Relaxed point defects in TiGeTe4 (Cmc21)

Each is one defect in a periodic cell, named by the atoms that it adds and removes. Nearby atoms may have rearranged, and its site needn't be the most stable one. Unless it was free, the lattice is the bulk crystal's, which may come from another functional.

One interstitial Ti atom (Ge8Te32Ti9, charge +3, atomic moments summing to 0.8 μB), loosely relaxed in r2SCAN+rVV10:
49
Lattice="5.859 8.0029 0 3.906 0 10.8593 9.7649 -8.0029 0" pbc="T T T"
Ti 5.876 -2.499 0.022
Ti 9.848 -2.509 0.049
Ti 13.617 -2.442 0.015
Ti 7.826 5.627 0.091
Te 3.918 -0.388 0.432
Te 11.722 -0.366 0.415
Te 5.877 7.614 0.447
Te 7.849 -0.375 0.52
Te 7.862 -4.374 0.818
Te 11.764 -4.427 0.827
Te 9.802 3.623 0.845
Te 5.874 3.668 0.864
Te 5.839 -1.98 2.943
Te 9.771 -1.96 2.998
Te 13.66 -1.963 2.972
Te 7.799 6.09 3.048
Ge 7.824 -3.726 3.43
Te 3.879 1.616 3.446
Te 11.7 1.61 3.438
Te 9.743 -6.394 3.456
Ge 11.71 -3.731 3.452
Te 7.77 1.596 3.486
Ge 9.708 4.305 3.5
Ge 5.847 4.33 3.56
Ti 11.709 -5.57 5.45
Ti 9.767 2.423 5.429
Ti 13.654 2.446 5.42
Ti 5.831 2.42 5.468
Te 3.905 0.325 5.821
Te 11.719 0.343 5.821
Te 7.829 0.337 5.871
Te 15.603 0.353 5.852
Te 11.712 4.422 6.118
Te 9.748 -3.66 6.273
Te 13.659 -3.65 6.255
Te 7.832 4.32 6.276
Te 11.717 -6.103 8.396
Te 5.86 1.893 8.391
Te 9.79 2.012 8.426
Te 13.61 2.013 8.406
Ge 11.708 4.162 8.694
Ge 9.817 -4.321 8.882
Ge 13.689 -4.342 8.882
Te 15.617 -1.658 8.875
Te 7.933 -1.636 8.863
Ge 7.749 3.706 8.899
Te 9.705 6.391 8.867
Te 11.772 -1.717 8.953
Ti 11.719 2.237 10.419

One interstitial Ti atom (Ge8Te32Ti9, charge +1, atomic moments summing to 2.4 μB), loosely relaxed in r2SCAN+rVV10:
49
Lattice="5.859 8.0029 0 3.906 0 10.8593 9.7649 -8.0029 0" pbc="T T T"
Ti 9.799 -2.414 0.012
Ti 13.695 -2.406 0.041
Te 3.925 -0.369 0.417
Te 7.808 -0.364 0.408
Te 11.736 -0.324 0.372
Te 5.899 7.672 0.437
Te 9.814 3.591 0.662
Te 7.836 -4.331 0.816
Te 11.762 -4.343 0.82
Te 5.912 3.675 0.831
Te 5.842 -1.94 2.98
Te 9.76 -1.883 2.962
Te 13.656 -1.891 3.005
Te 7.829 6.039 2.992
Ge 9.706 3.915 3.231
Te 9.789 -6.353 3.412
Ge 7.852 -3.67 3.425
Ge 11.708 -3.656 3.44
Te 7.725 1.612 3.407
Te 11.749 1.646 3.42
Te 3.868 1.799 3.424
Ge 5.78 4.307 3.455
Ti 9.762 5.784 4.968
Ti 11.709 -5.504 5.446
Ti 5.821 2.463 5.439
Ti 13.719 2.471 5.389
Ti 9.711 2.373 5.477
Te 7.773 0.356 5.828
Te 11.704 0.372 5.812
Te 15.625 0.384 5.806
Te 3.887 0.344 5.921
Te 9.751 -3.58 6.216
Te 13.65 -3.612 6.266
Te 11.72 4.339 6.263
Te 7.787 4.37 6.295
Te 13.656 1.995 8.314
Te 11.692 -6.018 8.405
Te 9.746 1.93 8.42
Te 5.858 1.986 8.385
Ge 9.773 -4.246 8.813
Te 7.847 -1.584 8.842
Te 11.776 -1.599 8.845
Ge 13.67 -4.263 8.888
Te 15.662 -1.625 8.855
Ge 11.674 3.712 8.898
Te 9.79 6.395 8.906
Ge 7.826 3.716 8.954
Ti 9.778 -2.429 10.82
Ti 11.735 5.583 10.842

One interstitial Ge atom (Ge9Te32Ti8, charge +2), relaxed in r2SCAN+rVV10:
49
Lattice="5.859 8.0029 0 3.906 0 10.8593 9.7649 -8.0029 0" pbc="T T T"
Ti 9.796 -2.425 0.004
Ti 13.688 -2.418 0.048
Te 3.929 -0.389 0.377
Te 7.834 -0.366 0.37
Te 11.753 -0.354 0.398
Te 5.902 7.649 0.419
Te 9.836 3.573 0.626
Te 7.857 -4.354 0.791
Te 11.774 -4.361 0.837
Te 5.91 3.638 0.848
Te 5.867 -1.981 2.895
Te 7.801 6.022 2.91
Te 9.754 -1.89 2.959
Te 13.663 -1.892 3.009
Ge 9.749 4.032 3.221
Te 9.767 -6.348 3.414
Ge 7.857 -3.703 3.405
Ge 11.702 -3.641 3.441
Te 7.736 1.647 3.419
Te 11.732 1.633 3.408
Te 3.852 1.661 3.501
Ge 5.788 4.315 3.462
Ge 9.763 5.981 5.014
Ti 11.623 -5.456 5.445
Ti 13.695 2.446 5.384
Ti 5.858 2.504 5.447
Ti 9.746 2.402 5.459
Te 7.786 0.362 5.811
Te 11.691 0.361 5.806
Te 15.63 0.383 5.817
Te 3.867 0.605 6.051
Te 9.712 -3.572 6.216
Te 13.655 -3.604 6.264
Te 7.788 4.339 6.339
Te 11.746 4.304 6.29
Te 13.668 1.952 8.318
Te 11.67 -6.009 8.407
Te 9.747 1.916 8.427
Te 5.854 1.988 8.431
Ge 9.739 -4.253 8.819
Te 7.827 -1.604 8.81
Te 11.771 -1.621 8.823
Ge 13.661 -4.26 8.881
Te 15.673 -1.643 8.868
Ge 11.695 3.67 8.905
Te 9.782 6.359 8.895
Ge 7.836 3.701 8.986
Ti 9.79 -2.432 10.79
Ti 11.737 5.558 10.816

One interstitial Ge atom (Ge9Te32Ti8, charge +4), loosely relaxed in r2SCAN+rVV10:
49
Lattice="5.859 8.0029 0 3.906 0 10.8593 9.7649 -8.0029 0" pbc="T T T"
Ti 13.66 -2.39 0.048
Ti 5.982 -2.68 0.129
Ti 9.747 -2.465 0.066
Ti 7.777 5.44 0.098
Te 7.699 -0.42 0.44
Te 6.002 7.651 0.413
Te 11.705 -0.357 0.462
Te 7.929 -4.552 0.823
Te 11.734 -4.37 0.802
Te 5.825 3.6 0.821
Te 9.805 3.511 0.865
Ge 4.052 -0.925 1.117
Te 9.738 -2.033 2.973
Te 13.66 -1.979 2.972
Te 7.799 5.997 2.962
Te 5.854 -2.046 3.132
Ge 7.885 -3.925 3.448
Ge 11.701 -3.808 3.444
Te 3.846 1.5 3.43
Te 7.759 1.492 3.405
Te 11.68 1.512 3.446
Te 9.745 -6.485 3.461
Ge 5.743 4.153 3.453
Ge 9.728 4.182 3.477
Ti 5.843 2.345 5.391
Ti 9.691 2.319 5.364
Ti 11.684 -5.657 5.461
Ti 13.648 2.304 5.483
Te 11.676 0.241 5.834
Te 3.89 0.269 5.845
Te 7.775 0.254 5.816
Te 15.606 0.247 5.861
Te 7.782 4.365 6.084
Te 13.682 -3.716 6.226
Te 9.729 -3.705 6.26
Te 11.666 4.225 6.291
Te 9.823 2.135 8.209
Te 5.797 1.993 8.278
Te 11.718 -6.13 8.377
Te 13.676 1.834 8.411
Ge 7.763 3.919 8.742
Ge 9.773 -4.376 8.87
Ge 13.569 -4.265 8.889
Te 11.678 -1.713 8.906
Te 15.591 -1.616 8.904
Ge 11.922 3.726 8.944
Te 9.861 6.346 8.887
Te 7.879 -1.646 9.185
Te 8.018 1.162 10.379

One interstitial Ge atom (Ge9Te32Ti8, charge -2), relaxed in r2SCAN+rVV10:
49
Lattice="5.859 8.0029 0 3.906 0 10.8593 9.7649 -8.0029 0" pbc="T T T"
Ti 5.757 -2.332 0.046
Ti 7.863 5.595 0.001
Te 7.803 -0.367 0.378
Te 5.828 7.625 0.363
Te 3.827 -0.437 0.744
Te 11.759 -4.413 0.79
Te 7.832 -4.256 0.834
Te 5.895 3.651 0.806
Te 11.708 -0.53 0.869
Te 9.777 3.623 0.882
Te 13.697 -1.979 3.008
Te 5.821 -1.886 3.037
Te 9.771 -1.948 2.968
Te 7.801 6.086 2.967
Te 9.721 -6.401 3.337
Ge 11.723 -3.733 3.392
Te 7.802 1.597 3.422
Te 3.976 1.815 3.389
Te 11.716 1.788 3.449
Ge 7.774 -3.66 3.497
Ge 5.879 4.264 3.46
Ge 9.731 4.323 3.505
Ti 11.72 -5.588 5.328
Ti 5.827 2.428 5.448
Ti 9.764 2.412 5.436
Ti 13.629 2.447 5.379
Te 15.576 0.348 5.736
Te 7.772 0.333 5.822
Te 11.667 0.336 5.779
Te 3.811 0.408 5.817
Te 9.78 -3.619 6.071
Te 13.625 -3.659 6.239
Te 7.816 4.343 6.234
Te 11.7 4.336 6.278
Te 11.822 -6.158 8.264
Te 13.658 1.955 8.297
Te 5.879 1.921 8.394
Te 9.761 1.873 8.39
Ge 9.629 -4.024 8.667
Te 15.693 -1.87 8.743
Ge 13.77 -4.258 8.844
Te 7.866 -1.843 8.803
Te 11.793 -1.617 8.816
Ge 7.815 3.702 8.843
Te 9.826 6.319 8.839
Ge 11.683 3.696 8.903
Ge 15.815 1.877 10.306
Ti 17.576 -2.451 10.838
Ti 13.772 -2.4 10.816

One interstitial Ge atom (Ge9Te32Ti8, charge -4), relaxed in r2SCAN+rVV10:
49
Lattice="5.859 8.0029 0 3.906 0 10.8593 9.7649 -8.0029 0" pbc="T T T"
Ti 7.787 5.608 0.022
Ge 7.786 2.283 0.298
Te 3.922 -0.336 0.354
Te 11.613 -0.387 0.504
Te 5.777 7.613 0.532
Te 7.845 -0.616 0.572
Te 7.858 -4.368 0.786
Te 11.751 -4.387 0.807
Te 9.949 3.73 0.906
Te 5.646 3.775 0.932
Te 5.863 -1.918 3.017
Te 9.799 -1.929 3.015
Te 13.641 -1.819 3.025
Te 7.808 6.093 2.99
Te 7.815 1.645 3.236
Te 9.827 -6.142 3.332
Te 11.779 1.86 3.305
Ge 7.798 -3.745 3.411
Ge 11.704 -3.728 3.433
Te 3.903 1.603 3.407
Ge 9.766 4.314 3.528
Ge 5.834 4.389 3.536
Ti 9.792 2.348 5.326
Ti 11.631 -5.621 5.426
Ti 5.922 2.387 5.377
Ti 13.659 2.371 5.367
Te 3.891 0.325 5.798
Te 7.832 0.4 5.979
Te 11.663 0.396 5.964
Te 15.538 0.391 5.986
Te 13.656 -3.724 6.231
Te 9.762 -3.641 6.242
Te 7.828 4.317 6.219
Te 11.728 4.341 6.215
Te 5.861 1.916 8.344
Te 9.768 1.91 8.317
Te 13.685 1.903 8.339
Te 11.702 -6.113 8.388
Ge 9.79 -4.323 8.847
Te 15.677 -1.771 8.818
Ge 13.678 -4.342 8.854
Te 7.81 -1.713 8.857
Te 11.801 -1.659 8.872
Ge 7.799 3.726 8.855
Ge 11.712 3.686 8.874
Te 9.831 6.311 8.862
Ti 9.82 -2.451 10.817
Ti 13.764 -2.502 10.839
Ti 17.483 -2.316 10.836

One interstitial Ge atom (Ge9Te32Ti8, charge +1, atomic moments summing to 0.7 μB), relaxed in r2SCAN+rVV10:
49
Lattice="5.859 8.0029 0 3.906 0 10.8593 9.7649 -8.0029 0" pbc="T T T"
Ti 9.798 -2.414 0.004
Ti 13.709 -2.431 0.045
Te 3.918 -0.375 0.377
Te 7.828 -0.361 0.383
Te 11.753 -0.349 0.394
Te 5.904 7.648 0.4
Te 9.836 3.584 0.638
Te 7.851 -4.341 0.789
Te 11.757 -4.349 0.833
Te 5.909 3.634 0.841
Te 5.864 -1.98 2.901
Te 7.79 6.023 2.911
Te 9.753 -1.895 2.961
Te 13.662 -1.914 3
Ge 9.746 4.077 3.246
Te 9.782 -6.37 3.402
Ge 7.861 -3.702 3.406
Ge 11.713 -3.672 3.432
Te 7.745 1.634 3.423
Te 11.736 1.628 3.401
Te 3.886 1.758 3.444
Ge 5.757 4.268 3.46
Ge 9.725 6.092 5.012
Ti 11.691 -5.509 5.424
Ti 9.743 2.404 5.442
Ti 5.809 2.452 5.447
Ti 13.706 2.455 5.383
Te 7.781 0.345 5.812
Te 11.695 0.366 5.801
Te 15.623 0.376 5.809
Te 9.734 -3.594 6.203
Te 3.855 0.573 6.231
Te 13.657 -3.609 6.27
Te 7.795 4.321 6.326
Te 11.728 4.323 6.273
Te 13.673 1.958 8.317
Te 11.669 -5.995 8.412
Te 9.753 1.922 8.406
Te 5.856 1.981 8.443
Ge 9.737 -4.241 8.813
Te 7.823 -1.587 8.804
Te 11.767 -1.611 8.829
Ge 13.668 -4.255 8.89
Te 15.688 -1.639 8.865
Ge 11.7 3.677 8.888
Te 9.779 6.29 8.903
Ge 7.832 3.693 8.981
Ti 9.777 -2.421 10.792
Ti 11.736 5.554 10.816

One interstitial Ge atom (Ge9Te32Ti8, charge -5, atomic moments summing to 0.7 μB), loosely relaxed in r2SCAN+rVV10:
49
Lattice="5.859 8.0029 0 3.906 0 10.8593 9.7649 -8.0029 0" pbc="T T T"
Ti 7.79 5.615 0.015
Ge 7.807 2.234 0.322
Te 3.933 -0.33 0.35
Te 5.78 7.604 0.533
Te 11.625 -0.397 0.558
Te 7.854 -0.59 0.678
Te 7.867 -4.368 0.786
Te 11.735 -4.373 0.792
Te 5.663 3.775 0.917
Te 9.934 3.769 0.907
Te 5.872 -1.913 3.02
Te 9.801 -1.927 2.996
Te 13.641 -1.822 2.999
Te 7.802 6.097 2.989
Te 9.82 -6.147 3.331
Te 7.826 1.697 3.286
Te 11.762 1.882 3.333
Ge 7.796 -3.746 3.413
Ge 11.701 -3.727 3.421
Te 3.905 1.597 3.386
Ge 9.78 4.331 3.543
Ge 5.838 4.377 3.532
Ti 11.63 -5.626 5.41
Ti 5.933 2.388 5.375
Ti 9.791 2.366 5.357
Ti 13.654 2.366 5.378
Te 3.902 0.324 5.783
Te 7.84 0.405 5.999
Te 11.671 0.408 6.001
Te 15.544 0.37 5.957
Te 9.753 -3.663 6.231
Te 13.661 -3.73 6.196
Te 7.834 4.33 6.227
Te 11.74 4.344 6.244
Te 5.856 1.925 8.341
Te 9.76 1.915 8.334
Te 13.68 1.879 8.342
Te 11.701 -6.109 8.373
Ge 9.794 -4.312 8.845
Ge 13.655 -4.311 8.827
Te 11.764 -1.832 8.789
Te 15.659 -1.781 8.788
Te 9.819 6.313 8.841
Te 7.814 -1.725 8.857
Ge 7.779 3.738 8.857
Ge 11.723 3.657 8.908
Ti 13.727 -2.451 10.804
Ti 9.87 -2.422 10.806
Ti 17.467 -2.309 10.824

One interstitial Te atom (Ge8Te33Ti8, charge +2), relaxed in r2SCAN+rVV10:
49
Lattice="5.859 8.0029 0 3.906 0 10.8593 9.7649 -8.0029 0" pbc="T T T"
Ti 9.793 -2.538 0.019
Ti 13.56 -2.544 0.009
Ti 6.024 -2.441 0.038
Te 15.188 -0.303 0.082
Te 4.746 0.065 0.242
Te 11.665 -0.427 0.32
Te 8.048 -0.356 0.354
Te 7.816 -4.449 0.817
Te 9.65 3.929 0.792
Te 11.719 -4.487 0.852
Te 5.882 3.643 0.866
Te 2.276 -0.522 1.508
Te 9.777 -1.933 2.948
Te 5.897 -1.921 2.971
Te 13.663 -1.909 2.951
Te 9.738 -6.329 3.449
Ge 7.827 -3.696 3.43
Te 7.793 1.621 3.419
Te 11.745 1.614 3.38
Ge 9.834 4.283 3.434
Ge 11.708 -3.684 3.455
Te 3.936 1.742 3.493
Ge 5.811 4.328 3.512
Te 7.866 6.067 4
Ti 11.684 -5.513 5.446
Ti 9.8 2.375 5.363
Ti 13.662 2.477 5.417
Ti 5.83 2.371 5.479
Te 7.813 0.259 5.745
Te 11.743 0.349 5.775
Te 3.877 0.377 5.854
Te 15.578 0.424 5.857
Te 9.751 -3.582 6.243
Te 11.704 4.371 6.204
Te 13.698 -3.655 6.259
Te 7.83 4.125 6.319
Te 9.761 1.877 8.3
Te 11.639 -6.044 8.368
Te 5.79 1.83 8.389
Te 13.665 1.957 8.395
Te 9.573 6.24 8.663
Te 15.591 -1.784 8.83
Te 11.765 -1.68 8.839
Ge 11.692 3.64 8.769
Ge 13.642 -4.363 8.88
Ge 9.733 -4.234 8.857
Te 7.74 -1.497 9.02
Ge 7.746 3.529 8.998
Ti 11.358 5.506 10.619

One interstitial Te atom (Ge8Te33Ti8, charge +4), relaxed in r2SCAN+rVV10:
49
Lattice="5.859 8.0029 0 3.906 0 10.8593 9.7649 -8.0029 0" pbc="T T T"
Ti 9.809 -2.463 0.02
Ti 13.697 -2.443 0.043
Ti 7.849 5.517 0.181
Te 7.86 -0.413 0.311
Te 11.791 -0.37 0.391
Te 6.04 7.666 0.431
Te 7.863 -4.471 0.806
Te 11.758 -4.375 0.794
Te 5.919 3.586 0.827
Te 9.95 3.582 0.875
Te 4.441 -1.095 1.373
Te 9.677 -1.959 2.933
Te 13.615 -1.98 2.976
Te 7.677 5.957 3.089
Te 9.711 -6.45 3.414
Ge 7.8 -3.803 3.42
Ge 11.632 -3.724 3.425
Te 7.634 1.436 3.412
Te 11.628 1.534 3.387
Te 3.764 1.637 3.474
Ge 9.582 4.133 3.5
Ge 5.712 4.204 3.487
Te 5.674 -2.059 3.897
Ti 9.622 2.243 5.348
Ti 11.64 -5.585 5.431
Ti 13.654 2.317 5.403
Ti 5.812 2.365 5.413
Te 11.688 0.215 5.739
Te 7.745 0.209 5.839
Te 3.82 0.3 5.839
Te 15.587 0.277 5.805
Te 7.787 4.305 6.121
Te 9.667 -3.663 6.178
Te 13.661 -3.725 6.255
Te 11.61 4.07 6.307
Te 9.894 2.074 8.217
Te 11.689 -6.111 8.339
Te 5.773 1.958 8.316
Te 13.663 1.86 8.367
Ge 9.756 -4.369 8.736
Te 11.798 -1.664 8.753
Ge 7.786 3.865 8.768
Ge 13.58 -4.29 8.906
Te 15.653 -1.673 8.858
Te 9.877 6.324 8.924
Te 7.845 -1.609 9.018
Ge 11.913 3.697 9.121
Te 8.081 1.009 10.264
Ti 9.999 -2.624 10.695

One interstitial Te atom (Ge8Te33Ti8, charge -2), loosely relaxed in r2SCAN+rVV10:
49
Lattice="5.859 8.0029 0 3.906 0 10.8593 9.7649 -8.0029 0" pbc="T T T"
Ti 7.85 5.583 0.016
Ti 5.921 -2.458 0.058
Te 7.802 -0.383 0.417
Te 11.681 -0.424 0.397
Te 3.918 -0.32 0.369
Te 5.86 7.64 0.384
Te 11.795 -4.419 0.679
Te 7.841 -4.437 0.757
Te 5.864 3.697 0.785
Te 9.793 3.688 0.829
Te 9.817 -2.188 2.648
Te 13.583 -1.893 2.941
Te 5.902 -1.878 2.999
Te 7.793 6.131 2.954
Ge 11.793 -3.804 3.325
Te 3.948 1.617 3.339
Te 11.763 1.913 3.34
Te 7.798 1.986 3.301
Te 9.729 -6.361 3.401
Ge 7.634 -3.813 3.398
Ge 9.728 4.305 3.427
Ge 5.884 4.355 3.388
Te 9.781 -0.289 4.997
Ti 5.903 2.484 5.348
Ti 11.718 -5.587 5.358
Ti 9.76 2.43 5.409
Ti 13.628 2.419 5.432
Te 3.892 0.377 5.747
Te 15.628 0.311 5.758
Te 13.645 -3.636 6.148
Te 9.76 -3.761 6.228
Te 7.813 4.413 6.233
Te 11.731 4.374 6.282
Te 7.471 0.507 6.421
Te 12.022 0.477 6.502
Te 11.725 -6.098 8.304
Te 5.817 2.014 8.404
Te 9.73 2.001 8.431
Te 13.687 1.949 8.544
Ge 13.582 -4.257 8.749
Te 15.643 -1.585 8.755
Ge 7.802 3.788 8.845
Te 9.822 6.413 8.814
Ge 9.835 -4.315 8.896
Te 11.677 -1.854 8.896
Te 7.896 -1.787 8.941
Ge 11.713 3.731 8.91
Ti 13.644 -2.451 10.741
Ti 17.549 -2.391 10.813

One interstitial Te atom (Ge8Te33Ti8, charge -4), loosely relaxed in r2SCAN+rVV10:
49
Lattice="5.859 8.0029 0 3.906 0 10.8593 9.7649 -8.0029 0" pbc="T T T"
Ti 13.611 -2.418 0.017
Ti 7.633 5.659 0.056
Te 7.813 -0.359 0.421
Te 11.702 -0.399 0.417
Te 15.516 -0.324 0.49
Te 11.413 3.058 0.637
Te 3.781 -0.526 0.735
Te 11.755 -4.347 0.815
Te 8.352 -4.506 0.915
Te 5.616 3.668 0.886
Te 8.691 3.344 1.127
Te 5.76 -2.072 2.869
Te 9.731 -1.889 2.99
Te 13.568 -1.864 3.048
Te 7.654 6.215 3.125
Te 9.764 -6.208 3.355
Ge 7.811 -3.726 3.444
Ge 11.627 -3.726 3.443
Te 3.887 1.837 3.401
Te 11.622 1.649 3.456
Ge 5.709 4.343 3.509
Ge 9.54 4.326 3.527
Te 7.706 1.479 3.563
Ti 11.657 -5.605 5.397
Ti 13.703 2.445 5.389
Ti 5.699 2.407 5.469
Ti 9.68 2.4 5.487
Te 7.701 0.315 6.016
Te 3.753 0.389 5.957
Te 11.701 0.412 5.97
Te 9.739 -3.558 6.143
Te 15.552 0.452 6.07
Te 11.619 4.365 6.23
Te 13.607 -3.609 6.274
Te 7.718 4.321 6.29
Te 13.663 2.084 8.341
Te 11.67 -6.028 8.353
Te 5.774 1.932 8.435
Te 9.696 1.944 8.457
Ge 9.769 -4.136 8.77
Te 11.769 -1.555 8.829
Ge 13.637 -4.269 8.876
Te 7.771 -1.835 8.928
Te 15.633 -1.652 8.863
Ge 7.743 3.699 8.903
Ge 11.648 3.788 8.882
Te 9.732 6.406 8.896
Ti 9.778 -2.302 10.822
Ti 13.742 -2.406 10.853

One interstitial Te atom (Ge8Te33Ti8, charge +1, atomic moments summing to 0.8 μB), loosely relaxed in r2SCAN+rVV10:
49
Lattice="5.859 8.0029 0 3.906 0 10.8593 9.7649 -8.0029 0" pbc="T T T"
Ti 9.806 -2.552 0.022
Ti 13.589 -2.543 0
Ti 6.006 -2.429 0.037
Te 15.215 -0.295 0.05
Te 11.681 -0.436 0.32
Te 4.734 0.108 0.265
Te 8.058 -0.387 0.375
Te 7.804 -4.444 0.813
Te 9.653 3.931 0.786
Te 11.725 -4.495 0.86
Te 5.908 3.699 0.896
Te 2.265 -0.577 1.519
Te 5.891 -1.922 2.969
Te 9.779 -1.943 2.955
Te 13.686 -1.92 2.969
Te 9.741 -6.327 3.447
Ge 7.821 -3.7 3.425
Te 7.782 1.624 3.415
Te 11.739 1.61 3.375
Ge 9.828 4.275 3.427
Ge 11.725 -3.687 3.458
Te 3.936 1.759 3.488
Ge 5.828 4.296 3.527
Te 7.877 6.055 4.005
Ti 9.792 2.371 5.363
Ti 13.661 2.474 5.413
Ti 11.686 -5.509 5.452
Ti 5.829 2.379 5.488
Te 7.811 0.253 5.74
Te 11.74 0.349 5.775
Te 3.884 0.385 5.85
Te 15.577 0.422 5.854
Te 9.742 -3.581 6.242
Te 11.702 4.361 6.18
Te 13.69 -3.649 6.284
Te 7.834 4.117 6.349
Te 9.774 1.861 8.314
Te 11.619 -6.04 8.37
Te 5.784 1.833 8.398
Te 13.655 1.953 8.393
Te 9.504 6.252 8.618
Ge 11.681 3.648 8.748
Te 15.57 -1.795 8.833
Te 11.763 -1.684 8.849
Ge 13.631 -4.365 8.888
Ge 9.714 -4.228 8.86
Te 7.773 -1.46 9.028
Ge 7.76 3.523 9.008
Ti 11.374 5.539 10.528

One interstitial Te atom (Ge8Te33Ti8, charge +3, atomic moments summing to 0.7 μB), loosely relaxed in r2SCAN+rVV10:
49
Lattice="5.859 8.0029 0 3.906 0 10.8593 9.7649 -8.0029 0" pbc="T T T"
Ti 13.705 -2.428 0.007
Ti 7.891 5.533 0.154
Te 7.862 -0.449 0.361
Te 11.777 -0.37 0.371
Te 6.043 7.655 0.423
Te 7.878 -4.458 0.784
Te 11.767 -4.371 0.768
Te 5.927 3.652 0.837
Te 9.943 3.545 0.88
Te 4.398 -1.156 1.423
Te 9.672 -1.965 2.915
Te 13.591 -1.979 2.946
Te 7.663 5.919 3.105
Te 9.697 -6.457 3.406
Ge 7.8 -3.808 3.403
Ge 11.612 -3.729 3.396
Te 7.608 1.439 3.433
Te 11.622 1.52 3.386
Te 3.734 1.647 3.454
Ge 9.577 4.111 3.505
Ge 5.669 4.204 3.515
Te 5.684 -2.081 3.916
Ti 9.613 2.227 5.346
Ti 11.624 -5.576 5.414
Ti 13.639 2.316 5.405
Ti 5.736 2.363 5.421
Te 11.652 0.21 5.751
Te 3.778 0.308 5.825
Te 15.558 0.282 5.805
Te 7.706 0.221 5.881
Te 7.751 4.257 6.14
Te 9.619 -3.666 6.175
Te 13.582 -3.668 6.21
Te 11.576 4.083 6.296
Te 9.898 2.13 8.198
Te 11.708 -6.109 8.325
Te 5.797 1.956 8.311
Te 13.7 1.864 8.385
Ge 9.787 -4.367 8.732
Ge 13.64 -4.301 8.837
Te 11.818 -1.662 8.78
Te 15.687 -1.665 8.828
Ge 7.76 3.797 8.801
Te 9.895 6.316 8.906
Te 7.895 -1.518 9.035
Ge 11.943 3.702 9.086
Te 8.39 1.045 10.462
Ti 9.984 -2.63 10.711
Ti 13.735 -2.466 10.836

One interstitial Te atom (Ge8Te33Ti8, charge -1, atomic moments summing to 0.7 μB), loosely relaxed in r2SCAN+rVV10:
49
Lattice="5.859 8.0029 0 3.906 0 10.8593 9.7649 -8.0029 0" pbc="T T T"
Ti 7.854 5.585 0.022
Ti 5.894 -2.482 0.07
Te 7.804 -0.402 0.371
Te 11.689 -0.399 0.389
Te 3.92 -0.328 0.372
Te 5.857 7.658 0.387
Te 11.802 -4.398 0.703
Te 7.852 -4.409 0.753
Te 5.863 3.695 0.789
Te 9.777 3.666 0.833
Te 9.773 -2.215 2.648
Te 13.578 -1.876 2.943
Te 5.871 -1.893 2.997
Te 7.79 6.128 2.956
Te 3.94 1.621 3.348
Te 11.765 1.912 3.342
Te 7.768 1.956 3.302
Te 9.728 -6.359 3.409
Ge 7.594 -3.823 3.411
Ge 11.794 -3.789 3.353
Ge 9.702 4.295 3.428
Ge 5.869 4.361 3.386
Te 9.783 -0.305 4.959
Ti 11.718 -5.582 5.369
Ti 9.757 2.419 5.394
Ti 13.635 2.431 5.434
Ti 5.893 2.499 5.351
Te 15.62 0.318 5.766
Te 3.885 0.382 5.752
Te 9.758 -3.751 6.237
Te 13.64 -3.621 6.156
Te 7.803 4.409 6.229
Te 11.721 4.37 6.28
Te 7.478 0.511 6.401
Te 12.015 0.485 6.475
Te 11.738 -6.09 8.312
Te 5.846 1.995 8.401
Te 9.737 2 8.436
Te 13.674 1.934 8.544
Ge 13.611 -4.262 8.741
Te 15.685 -1.58 8.767
Ge 7.814 3.789 8.843
Te 9.842 6.411 8.83
Ge 9.831 -4.322 8.89
Te 7.906 -1.791 8.941
Te 11.699 -1.823 8.882
Ge 11.717 3.732 8.908
Ti 13.712 -2.466 10.725
Ti 17.571 -2.384 10.824

Ti in place of one Ge atom (Ge7Te32Ti9, charge +2), loosely relaxed in r2SCAN+rVV10:
48
Lattice="5.859 8.0029 0 3.906 0 10.8593 9.7649 -8.0029 0" pbc="T T T"
Ti 13.686 -2.49 0.003
Ti 9.843 -2.437 0.015
Ti 6.002 -2.161 0.339
Te 3.85 -0.395 0.29
Te 11.78 -0.4 0.404
Te 7.941 -0.226 0.399
Te 5.827 7.595 0.374
Te 7.749 -4.327 0.724
Te 9.9 3.721 0.735
Te 11.716 -4.42 0.814
Te 5.885 3.574 0.813
Te 9.752 -1.956 2.938
Te 7.797 6.069 2.921
Te 13.655 -1.943 2.959
Te 5.859 -1.784 3.143
Te 9.703 -6.327 3.446
Ge 11.696 -3.714 3.44
Te 11.667 1.622 3.436
Te 3.855 1.653 3.416
Te 7.79 1.674 3.406
Ge 5.839 4.296 3.42
Ge 7.759 -3.658 3.452
Ge 9.79 4.389 3.474
Ti 9.749 2.439 5.436
Ti 5.82 2.464 5.412
Ti 11.675 -5.53 5.457
Ti 13.626 2.434 5.455
Te 11.717 0.339 5.813
Te 15.626 0.349 5.803
Te 3.849 0.419 5.831
Te 7.787 0.38 5.788
Te 7.804 4.361 6.224
Te 13.625 -3.622 6.251
Te 11.688 4.323 6.285
Te 9.661 -3.623 6.371
Te 5.862 1.925 8.344
Te 9.76 1.871 8.349
Te 11.679 -5.98 8.435
Te 13.696 1.845 8.373
Te 8.029 -1.861 8.819
Ge 7.847 3.681 8.841
Te 9.864 6.329 8.832
Ge 13.713 -4.28 8.866
Te 11.735 -1.728 8.943
Te 15.696 -1.653 8.85
Ge 11.728 3.638 8.88
Ti 9.628 -4.318 9.181
Ti 11.695 5.512 10.847
